Relaxed structures from a DFT study of the aqueous cleavage of the Si-O bond of Si(OH)2-O in the ring Si(OH)2O(SiH2O)2 (a cluster model of strained SiO2) by HF2⁻; 3 further explicit waters

They can include metastable forms and fragments. Learned potentials proposed many of the starting structures.

The reactants' complex (2 F, 13 H, 8 O and 3 Si atoms, charge -1, singlet), relaxed in B3LYP-D4 in a continuum of water:
26
pbc="F F F"
O -1.971 0.424 -1.245
Si -0.469 -0.179 -1.282
O 0.641 0.995 -1.36
O -0.386 -1.176 -2.582
Si 0.016 -2.76 -2.797
O 0.361 -3.36 -1.296
Si 0.342 -2.698 0.214
O -0.158 -1.131 0.04
F 1.071 2.438 2.198
F -0.232 3.871 0.932
O 2.542 1.098 0.471
O -2.351 2.078 0.809
O -0.754 0.463 2.425
H -2.166 1.095 -0.528
H 1.395 1 -0.7
H 1.213 -2.859 -3.652
H -1.131 -3.489 -3.368
H -0.62 -3.422 1.064
H 1.704 -2.719 0.779
H 0.375 3.232 1.512
H 2.723 0.221 0.841
H 2.047 1.585 1.18
H -1.713 2.819 0.738
H -1.93 1.492 1.483
H -0.515 -0.158 1.712
H -0.037 1.139 2.412

The products' complex (2 F, 13 H, 8 O and 3 Si atoms, charge -1, singlet), relaxed in B3LYP-D4 in a continuum of water:
26
pbc="F F F"
O -2.387 0.821 -0.014
Si -1.803 0.233 1.368
O -1.143 -1.241 1.226
O -0.744 1.216 2.101
Si 0.437 2.347 1.982
O 0.703 2.723 0.415
Si 1.319 2.336 -1.06
O 1.073 0.758 -1.422
F -3.046 0.148 2.39
F -1.23 0.034 -2.106
O 1.247 -3.337 -1.113
O -1.38 -2.413 -1.107
O 1.637 -1.156 0.525
H -1.957 0.539 -0.888
H -1.294 -1.758 0.369
H -0.016 3.568 2.675
H 1.664 1.793 2.59
H 2.781 2.547 -1.029
H 0.649 3.215 -2.043
H 0.152 0.458 -1.735
H 1.493 -2.61 -0.487
H 1.38 -4.157 -0.615
H -0.489 -2.827 -1.186
H -1.315 -1.564 -1.614
H 1.514 -0.471 -0.171
H 0.757 -1.202 0.95

An intermediate (2 F, 13 H, 8 O and 3 Si atoms, charge -1, singlet), relaxed in B3LYP-D4 in a continuum of water:
26
pbc="F F F"
O -0.515 0.406 1.502
Si -1.014 0.616 -0.102
O -1.222 -0.672 -1.165
O -1.39 2.165 -0.61
Si -0.675 3.524 -1.154
O 0.96 3.35 -0.987
Si 1.776 1.962 -0.596
O 0.704 0.737 -0.58
F -0.502 -3.574 2.078
F -2.644 0.381 0.391
O -2.163 -3.093 -0.133
O 2.123 -1.638 -0.52
O 1.045 -1.759 1.959
H -1.264 0.314 2.11
H -0.441 -0.855 -1.706
H -1.114 4.681 -0.346
H -0.999 3.732 -2.582
H 2.809 1.704 -1.622
H 2.41 2.164 0.727
H -1.839 -2.237 -0.491
H 1.745 -2.281 -1.139
H -1.596 -3.268 0.643
H 1.6 -0.812 -0.653
H 1.522 -1.835 1.091
H 0.182 -2.781 2.033
H 0.504 -0.931 1.853
